Relaxed structures from a DFT study of an ordered alloy with P on 1 of 4 As sites in GaAs (F-43m); neutral Ga4As3P cell of symmetry P-43m, in shear on (111) along [11-2]

They can include metastable forms, forms that only their symmetry keeps from distorting, and reference structures, such as a clean host or a free molecule. Many lattices were held, and may come from another functional.

The crystal with its guest (Ga4As3P), relaxed in r2SCAN with the lattice free:
{"group": "P-43m", "cell": {"a": 5.615}, "sites": [["As", "3c", 0, 0.5, 0.5], ["Ga", "4e", 0.2456, 0.2456, 0.7544], ["P", "1a", 0, 0, 0]]}

The crystal with its guest (Ga4As3P), relaxed in r2SCAN with its shear strain held at 1.4% and its other strains free:
{"group": "Cm", "cell": {"a": 7.989, "b": 7.953, "c": 5.571, "beta": 90.16}, "sites": [["As", "2a", 0.2499, 0, 0.7504], ["As", "4b", 0.4999, 0.25, 0.2503], ["Ga", "2a", 0.0045, 0.5, 0.9953], ["Ga", "2a", 0.4957, 0.5, 0.9953], ["Ga", "4b", 0.2501, 0.2543, 0.5041], ["P", "2a", 0.2499, 0.5, 0.7502]]}

The crystal with its guest (Ga4As3P), relaxed in r2SCAN with its shear strain held at 3.5% and its other strains free:
{"group": "Cm", "cell": {"a": 8.061, "b": 7.974, "c": 5.505, "beta": 90.36}, "sites": [["As", "2a", 0.2497, 0, 0.751], ["As", "4b", 0.4997, 0.2499, 0.2508], ["Ga", "2a", 0.0047, 0.5, 0.9946], ["Ga", "2a", 0.4958, 0.5, 0.9949], ["Ga", "4b", 0.2502, 0.2543, 0.5037], ["P", "2a", 0.2498, 0.5, 0.7505]]}

The crystal with its guest (Ga4As3P), relaxed in r2SCAN with its shear strain held at 7% and its other strains free:
{"group": "Cm", "cell": {"a": 8.184, "b": 8.011, "c": 5.393, "beta": 90.6}, "sites": [["As", "2a", 0.2496, 0, 0.752], ["As", "4b", 0.4995, 0.2499, 0.2515], ["Ga", "2a", 0.0051, 0.5, 0.994], ["Ga", "2a", 0.4959, 0.5, 0.9942], ["Ga", "4b", 0.2504, 0.2541, 0.503], ["P", "2a", 0.2497, 0.5, 0.7508]]}

The crystal with its guest (Ga4As3P), relaxed in r2SCAN with its shear strain held at 10.5% and its other strains free:
{"group": "Cm", "cell": {"a": 8.31, "b": 8.048, "c": 5.282, "beta": 90.71}, "sites": [["As", "2a", 0.2496, 0, 0.7536], ["As", "4b", 0.4994, 0.2499, 0.2525], ["Ga", "2a", 0.0056, 0.5, 0.993], ["Ga", "2a", 0.4957, 0.5, 0.9932], ["Ga", "4b", 0.2504, 0.2538, 0.5021], ["P", "2a", 0.2497, 0.5, 0.7511]]}

The crystal with its guest (Ga4As3P), relaxed in r2SCAN with its shear strain held at 14% and its other strains free:
{"group": "Cm", "cell": {"a": 8.437, "b": 8.089, "c": 5.171, "beta": 90.76}, "sites": [["As", "2a", 0.2496, 0, 0.7558], ["As", "4b", 0.4993, 0.2499, 0.2533], ["Ga", "2a", 0.0062, 0.5, 0.9921], ["Ga", "2a", 0.4951, 0.5, 0.9922], ["Ga", "4b", 0.2504, 0.2532, 0.5014], ["P", "2a", 0.2497, 0.5, 0.7507]]}

The crystal with its guest (Ga4As3P), relaxed in r2SCAN with its shear strain held at 17.5% and its other strains free:
{"group": "Cm", "cell": {"a": 8.561, "b": 8.131, "c": 5.057, "beta": 90.71}, "sites": [["As", "2a", 0.2496, 0, 0.7573], ["As", "4b", 0.4995, 0.25, 0.2541], ["Ga", "2a", 0.0061, 0.5, 0.9911], ["Ga", "2a", 0.4948, 0.5, 0.9912], ["Ga", "4b", 0.2504, 0.253, 0.5006], ["P", "2a", 0.2496, 0.5, 0.751]]}

The crystal with its guest (Ga4As3P), relaxed in r2SCAN with its shear strain held at 21% and its other strains free:
{"group": "Cm", "cell": {"a": 8.688, "b": 8.172, "c": 4.946, "beta": 90.62}, "sites": [["As", "2a", 0.2497, 0, 0.7578], ["As", "4b", 0.4995, 0.25, 0.2552], ["Ga", "2a", 0.0056, 0.5, 0.99], ["Ga", "2a", 0.4953, 0.5, 0.9901], ["Ga", "4b", 0.2503, 0.2534, 0.4996], ["P", "2a", 0.2498, 0.5, 0.7525]]}

The crystal with its guest (Ga4As3P), relaxed in r2SCAN with its shear strain held at 24.5% and its other strains free:
{"group": "Cm", "cell": {"a": 8.815, "b": 8.207, "c": 4.835, "beta": 90.48}, "sites": [["As", "2a", 0.2497, 0, 0.7594], ["As", "4b", 0.4997, 0.25, 0.2565], ["Ga", "2a", 0.0056, 0.5, 0.9886], ["Ga", "2a", 0.4949, 0.5, 0.9887], ["Ga", "4b", 0.2502, 0.2532, 0.4985], ["P", "2a", 0.2498, 0.5, 0.7533]]}

The crystal with its guest (Ga4As3P), relaxed in r2SCAN with its shear strain held at 28% and its other strains free:
{"group": "Cm", "cell": {"a": 8.94, "b": 8.239, "c": 4.724, "beta": 90.3}, "sites": [["As", "2a", 0.2498, 0, 0.7617], ["As", "4b", 0.4998, 0.25, 0.2581], ["Ga", "2a", 0.0055, 0.5, 0.9866], ["Ga", "2a", 0.4948, 0.5, 0.9868], ["Ga", "4b", 0.2501, 0.2533, 0.497], ["P", "2a", 0.2499, 0.5, 0.7546]]}

The crystal with its guest (Ga4As3P), relaxed in r2SCAN with its shear strain held at 35% and its other strains free:
{"group": "Cm", "cell": {"a": 9.186, "b": 8.301, "c": 4.503, "beta": 90.13}, "sites": [["As", "2a", 0.25, 0.5, 0.7714], ["As", "4b", 0.4998, 0.25, 0.2617], ["Ga", "2a", 0.0075, 0, 0.9819], ["Ga", "2a", 0.4927, 0, 0.9819], ["Ga", "4b", 0.25, 0.2482, 0.4936], ["P", "2a", 0.2501, 0, 0.7543]]}

The crystal with its guest (Ga4As3P), relaxed in r2SCAN with its shear strain held at 45.5% and its other strains free:
{"group": "Cm", "cell": {"a": 9.584, "b": 8.307, "c": 4.199, "beta": 90.97}, "sites": [["As", "2a", 0.249, 0.5, 0.7909], ["As", "4b", 0.4993, 0.2503, 0.2711], ["Ga", "2a", 0.0105, 0, 0.9689], ["Ga", "2a", 0.491, 0, 0.9702], ["Ga", "4b", 0.2504, 0.2499, 0.4851], ["P", "2a", 0.25, 0, 0.7576]]}

The crystal with its guest (Ga4As3P), relaxed in r2SCAN with its shear strain held at 49% and its other strains free:
{"group": "Cm", "cell": {"a": 9.726, "b": 8.279, "c": 4.105, "beta": 91.41}, "sites": [["As", "2a", 0.2469, 0.5, 0.8041], ["As", "4b", 0.4986, 0.2515, 0.2763], ["Ga", "2a", 0.0138, 0, 0.9611], ["Ga", "2a", 0.4902, 0, 0.9672], ["Ga", "4b", 0.2504, 0.2518, 0.4794], ["P", "2a", 0.2512, 0, 0.7562]]}

The crystal with its guest (Ga4As3P), relaxed in r2SCAN with its shear strain held at 31.5% and its other strains free:
{"group": "Cm", "cell": {"a": 9.062, "b": 8.272, "c": 4.612, "beta": 90.1}, "sites": [["As", "2a", 0.25, 0, 0.7662], ["As", "4b", 0.4999, 0.2501, 0.2597], ["Ga", "2a", 0.0065, 0.5, 0.9851], ["Ga", "2a", 0.4937, 0.5, 0.9841], ["Ga", "4b", 0.25, 0.2525, 0.4954], ["P", "2a", 0.2499, 0.5, 0.7543]]}

The crystal with its guest (Ga4As3P), relaxed in r2SCAN with its shear strain held at 38.5% and its other strains free:
{"group": "Cm", "cell": {"a": 9.308, "b": 8.324, "c": 4.393, "beta": 90.37}, "sites": [["As", "2a", 0.2498, 0.5, 0.777], ["As", "4b", 0.4997, 0.2501, 0.2644], ["Ga", "2a", 0.0084, 0, 0.9785], ["Ga", "2a", 0.4921, 0, 0.9793], ["Ga", "4b", 0.2502, 0.249, 0.491], ["P", "2a", 0.2499, 0, 0.7545]]}

The crystal with its guest (Ga4As3P), relaxed in r2SCAN with its shear strain held at 42% and its other strains free:
{"group": "Cm", "cell": {"a": 9.442, "b": 8.325, "c": 4.293, "beta": 90.65}, "sites": [["As", "2a", 0.2495, 0.5, 0.7832], ["As", "4b", 0.4996, 0.2503, 0.2674], ["Ga", "2a", 0.0091, 0, 0.9739], ["Ga", "2a", 0.4917, 0, 0.9755], ["Ga", "4b", 0.2503, 0.2493, 0.4884], ["P", "2a", 0.2498, 0, 0.7559]]}

The crystal with its guest (Ga4As3P), relaxed in PBEsol with the lattice free:
{"group": "P-43m", "cell": {"a": 5.605}, "sites": [["As", "3c", 0, 0.5, 0.5], ["Ga", "4e", 0.2455, 0.2455, 0.7545], ["P", "1a", 0, 0, 0]]}

The crystal with its guest (Ga4As3P), relaxed in PBEsol with its shear strain held at 1.4% and its other strains free:
{"group": "Cm", "cell": {"a": 7.975, "b": 7.94, "c": 5.561, "beta": 90.16}, "sites": [["As", "2a", 0.2499, 0, 0.7504], ["As", "4b", 0.4999, 0.25, 0.2503], ["Ga", "2a", 0.0047, 0.5, 0.9951], ["Ga", "2a", 0.4956, 0.5, 0.9952], ["Ga", "4b", 0.2501, 0.2544, 0.5042], ["P", "2a", 0.2499, 0.5, 0.7502]]}

The crystal with its guest (Ga4As3P), relaxed in PBEsol with its shear strain held at 3.5% and its other strains free:
{"group": "Cm", "cell": {"a": 8.047, "b": 7.963, "c": 5.495, "beta": 90.36}, "sites": [["As", "2a", 0.2497, 0, 0.7512], ["As", "4b", 0.4996, 0.2499, 0.2508], ["Ga", "2a", 0.0051, 0.5, 0.9945], ["Ga", "2a", 0.4957, 0.5, 0.9947], ["Ga", "4b", 0.2502, 0.2543, 0.5038], ["P", "2a", 0.2498, 0.5, 0.7503]]}

The crystal with its guest (Ga4As3P), relaxed in PBEsol with its shear strain held at 7% and its other strains free:
{"group": "Cm", "cell": {"a": 8.17, "b": 8.0, "c": 5.384, "beta": 90.59}, "sites": [["As", "2a", 0.2496, 0, 0.7525], ["As", "4b", 0.4994, 0.2499, 0.2516], ["Ga", "2a", 0.0055, 0.5, 0.9936], ["Ga", "2a", 0.4956, 0.5, 0.994], ["Ga", "4b", 0.2504, 0.254, 0.5031], ["P", "2a", 0.2497, 0.5, 0.7506]]}

The crystal with its guest (Ga4As3P), relaxed in PBEsol with its shear strain held at 10.5% and its other strains free:
{"group": "Cm", "cell": {"a": 8.294, "b": 8.04, "c": 5.271, "beta": 90.7}, "sites": [["As", "2a", 0.2495, 0, 0.7537], ["As", "4b", 0.4994, 0.2499, 0.2524], ["Ga", "2a", 0.0057, 0.5, 0.9926], ["Ga", "2a", 0.4956, 0.5, 0.9931], ["Ga", "4b", 0.2504, 0.2539, 0.5023], ["P", "2a", 0.2497, 0.5, 0.7511]]}

The crystal with its guest (Ga4As3P), relaxed in PBEsol with its shear strain held at 14% and its other strains free:
{"group": "Cm", "cell": {"a": 8.418, "b": 8.081, "c": 5.158, "beta": 90.73}, "sites": [["As", "2a", 0.2495, 0, 0.7551], ["As", "4b", 0.4994, 0.2499, 0.2534], ["Ga", "2a", 0.0058, 0.5, 0.9916], ["Ga", "2a", 0.4954, 0.5, 0.9921], ["Ga", "4b", 0.2504, 0.2538, 0.5015], ["P", "2a", 0.2497, 0.5, 0.7516]]}

The crystal with its guest (Ga4As3P), relaxed in PBEsol with its shear strain held at 17.5% and its other strains free:
{"group": "Cm", "cell": {"a": 8.542, "b": 8.122, "c": 5.045, "beta": 90.69}, "sites": [["As", "2a", 0.2496, 0, 0.7569], ["As", "4b", 0.4995, 0.2499, 0.2544], ["Ga", "2a", 0.006, 0.5, 0.9904], ["Ga", "2a", 0.4951, 0.5, 0.9909], ["Ga", "4b", 0.2504, 0.2536, 0.5005], ["P", "2a", 0.2497, 0.5, 0.7519]]}

The crystal with its guest (Ga4As3P), relaxed in PBEsol with its shear strain held at 21% and its other strains free:
{"group": "Cm", "cell": {"a": 8.665, "b": 8.161, "c": 4.931, "beta": 90.6}, "sites": [["As", "2a", 0.2496, 0, 0.7594], ["As", "4b", 0.4995, 0.2499, 0.2556], ["Ga", "2a", 0.0063, 0.5, 0.989], ["Ga", "2a", 0.4946, 0.5, 0.9894], ["Ga", "4b", 0.2504, 0.2532, 0.4995], ["P", "2a", 0.2497, 0.5, 0.7522]]}

The crystal with its guest (Ga4As3P), relaxed in PBEsol with its shear strain held at 24.5% and its other strains free:
{"group": "Cm", "cell": {"a": 8.787, "b": 8.196, "c": 4.817, "beta": 90.46}, "sites": [["As", "2a", 0.2497, 0, 0.7627], ["As", "4b", 0.4996, 0.2499, 0.257], ["Ga", "2a", 0.0068, 0.5, 0.9872], ["Ga", "2a", 0.4939, 0.5, 0.9875], ["Ga", "4b", 0.2503, 0.2526, 0.4981], ["P", "2a", 0.2498, 0.5, 0.7523]]}

The crystal with its guest (Ga4As3P), relaxed in PBEsol with its shear strain held at 31.5% and its other strains free:
{"group": "Cm", "cell": {"a": 9.021, "b": 8.261, "c": 4.587, "beta": 90.1}, "sites": [["As", "2a", 0.2499, 0, 0.773], ["As", "4b", 0.4999, 0.25, 0.2607], ["Ga", "2a", 0.0085, 0.5, 0.9824], ["Ga", "2a", 0.4917, 0.5, 0.9825], ["Ga", "4b", 0.25, 0.251, 0.4946], ["P", "2a", 0.2499, 0.5, 0.7515]]}

The crystal with its guest (Ga4As3P), relaxed in PBEsol with its shear strain held at 28% and its other strains free:
{"group": "Cm", "cell": {"a": 8.907, "b": 8.228, "c": 4.704, "beta": 90.3}, "sites": [["As", "2a", 0.2498, 0, 0.7672], ["As", "4b", 0.4998, 0.2501, 0.2587], ["Ga", "2a", 0.0076, 0.5, 0.9857], ["Ga", "2a", 0.4929, 0.5, 0.9847], ["Ga", "4b", 0.2502, 0.2519, 0.4964], ["P", "2a", 0.2498, 0.5, 0.7521]]}

The crystal with its guest (Ga4As3P), relaxed in RPBE with the lattice free:
{"group": "P-43m", "cell": {"a": 5.741}, "sites": [["As", "3c", 0, 0.5, 0.5], ["Ga", "4e", 0.2453, 0.2453, 0.7547], ["P", "1a", 0, 0, 0]]}

The crystal with its guest (Ga4As3P), relaxed in RPBE with its shear strain held at 1.4% and its other strains free:
{"group": "Cm", "cell": {"a": 8.169, "b": 8.132, "c": 5.697, "beta": 90.16}, "sites": [["As", "2a", 0.2499, 0, 0.7504], ["As", "4b", 0.4999, 0.25, 0.2503], ["Ga", "2a", 0.0048, 0.5, 0.9951], ["Ga", "2a", 0.4954, 0.5, 0.9951], ["Ga", "4b", 0.2501, 0.2546, 0.5044], ["P", "2a", 0.2499, 0.5, 0.7502]]}

The crystal with its guest (Ga4As3P), relaxed in RPBE with its shear strain held at 3.5% and its other strains free:
{"group": "Cm", "cell": {"a": 8.244, "b": 8.153, "c": 5.63, "beta": 90.37}, "sites": [["As", "2a", 0.2497, 0, 0.751], ["As", "4b", 0.4997, 0.2499, 0.2507], ["Ga", "2a", 0.0051, 0.5, 0.9945], ["Ga", "2a", 0.4955, 0.5, 0.9948], ["Ga", "4b", 0.2502, 0.2545, 0.504], ["P", "2a", 0.2499, 0.5, 0.7504]]}

The crystal with its guest (Ga4As3P), relaxed in RPBE with its shear strain held at 7% and its other strains free:
{"group": "Cm", "cell": {"a": 8.372, "b": 8.189, "c": 5.518, "beta": 90.63}, "sites": [["As", "2a", 0.2496, 0, 0.752], ["As", "4b", 0.4995, 0.2499, 0.2514], ["Ga", "2a", 0.0054, 0.5, 0.9936], ["Ga", "2a", 0.4956, 0.5, 0.9942], ["Ga", "4b", 0.2503, 0.2544, 0.5033], ["P", "2a", 0.2498, 0.5, 0.7507]]}

The crystal with its guest (Ga4As3P), relaxed in RPBE with its shear strain held at 10.5% and its other strains free:
{"group": "Cm", "cell": {"a": 8.502, "b": 8.227, "c": 5.405, "beta": 90.75}, "sites": [["As", "2a", 0.2495, 0, 0.7532], ["As", "4b", 0.4994, 0.2499, 0.2522], ["Ga", "2a", 0.0056, 0.5, 0.9927], ["Ga", "2a", 0.4955, 0.5, 0.9933], ["Ga", "4b", 0.2504, 0.2543, 0.5026], ["P", "2a", 0.2498, 0.5, 0.7511]]}

The crystal with its guest (Ga4As3P), relaxed in RPBE with its shear strain held at 14% and its other strains free:
{"group": "Cm", "cell": {"a": 8.633, "b": 8.264, "c": 5.292, "beta": 90.79}, "sites": [["As", "2a", 0.2496, 0, 0.7547], ["As", "4b", 0.4994, 0.2499, 0.2531], ["Ga", "2a", 0.0058, 0.5, 0.9919], ["Ga", "2a", 0.4952, 0.5, 0.9923], ["Ga", "4b", 0.2504, 0.254, 0.5019], ["P", "2a", 0.2498, 0.5, 0.7513]]}

The crystal with its guest (Ga4As3P), relaxed in RPBE with its shear strain held at 17.5% and its other strains free:
{"group": "Cm", "cell": {"a": 8.764, "b": 8.303, "c": 5.179, "beta": 90.75}, "sites": [["As", "2a", 0.2497, 0, 0.7567], ["As", "4b", 0.4995, 0.2499, 0.254], ["Ga", "2a", 0.0062, 0.5, 0.9909], ["Ga", "2a", 0.4948, 0.5, 0.9911], ["Ga", "4b", 0.2503, 0.2535, 0.501], ["P", "2a", 0.2498, 0.5, 0.7513]]}

The crystal with its guest (Ga4As3P), relaxed in RPBE with its shear strain held at 21% and its other strains free:
{"group": "Cm", "cell": {"a": 8.895, "b": 8.34, "c": 5.066, "beta": 90.66}, "sites": [["As", "2a", 0.2498, 0, 0.7591], ["As", "4b", 0.4995, 0.2499, 0.2551], ["Ga", "2a", 0.0067, 0.5, 0.9897], ["Ga", "2a", 0.4943, 0.5, 0.9898], ["Ga", "4b", 0.2502, 0.253, 0.5001], ["P", "2a", 0.2498, 0.5, 0.7511]]}

The crystal with its guest (Ga4As3P), relaxed in RPBE with its shear strain held at 24.5% and its other strains free:
{"group": "Cm", "cell": {"a": 9.029, "b": 8.375, "c": 4.956, "beta": 90.52}, "sites": [["As", "2a", 0.2498, 0, 0.7621], ["As", "4b", 0.4996, 0.25, 0.2563], ["Ga", "2a", 0.0072, 0.5, 0.9882], ["Ga", "2a", 0.4935, 0.5, 0.9883], ["Ga", "4b", 0.2501, 0.2525, 0.4989], ["P", "2a", 0.2499, 0.5, 0.751]]}

The crystal with its guest (Ga4As3P), relaxed in RPBE with its shear strain held at 28% and its other strains free:
{"group": "Cm", "cell": {"a": 9.16, "b": 8.406, "c": 4.844, "beta": 90.34}, "sites": [["As", "2a", 0.2499, 0, 0.7653], ["As", "4b", 0.4998, 0.25, 0.2577], ["Ga", "2a", 0.0076, 0.5, 0.9863], ["Ga", "2a", 0.4928, 0.5, 0.9865], ["Ga", "4b", 0.2501, 0.2522, 0.4975], ["P", "2a", 0.2499, 0.5, 0.7512]]}

The crystal with its guest (Ga4As3P), relaxed in RPBE with its shear strain held at 35% and its other strains free:
{"group": "Cm", "cell": {"a": 9.412, "b": 8.463, "c": 4.618, "beta": 90.14}, "sites": [["As", "2a", 0.2499, 0.5, 0.7724], ["As", "4b", 0.4999, 0.25, 0.2617], ["Ga", "2a", 0.0082, 0, 0.9815], ["Ga", "2a", 0.4919, 0, 0.9813], ["Ga", "4b", 0.25, 0.2481, 0.494], ["P", "2a", 0.25, 0, 0.7535]]}

The crystal with its guest (Ga4As3P), relaxed in RPBE with its shear strain held at 38.5% and its other strains free:
{"group": "Cm", "cell": {"a": 9.539, "b": 8.478, "c": 4.507, "beta": 90.39}, "sites": [["As", "2a", 0.2497, 0.5, 0.7808], ["As", "4b", 0.4997, 0.2501, 0.2642], ["Ga", "2a", 0.0102, 0, 0.9775], ["Ga", "2a", 0.4905, 0, 0.9779], ["Ga", "4b", 0.2501, 0.2495, 0.4916], ["P", "2a", 0.2499, 0, 0.7522]]}

The crystal with its guest (Ga4As3P), relaxed in RPBE with its shear strain held at 31.5% and its other strains free:
{"group": "Cm", "cell": {"a": 9.289, "b": 8.435, "c": 4.732, "beta": 90.13}, "sites": [["As", "2a", 0.25, 0, 0.7679], ["As", "4b", 0.4999, 0.2501, 0.2596], ["Ga", "2a", 0.0075, 0.5, 0.9848], ["Ga", "2a", 0.4927, 0.5, 0.9835], ["Ga", "4b", 0.25, 0.2523, 0.4959], ["P", "2a", 0.2499, 0.5, 0.7529]]}
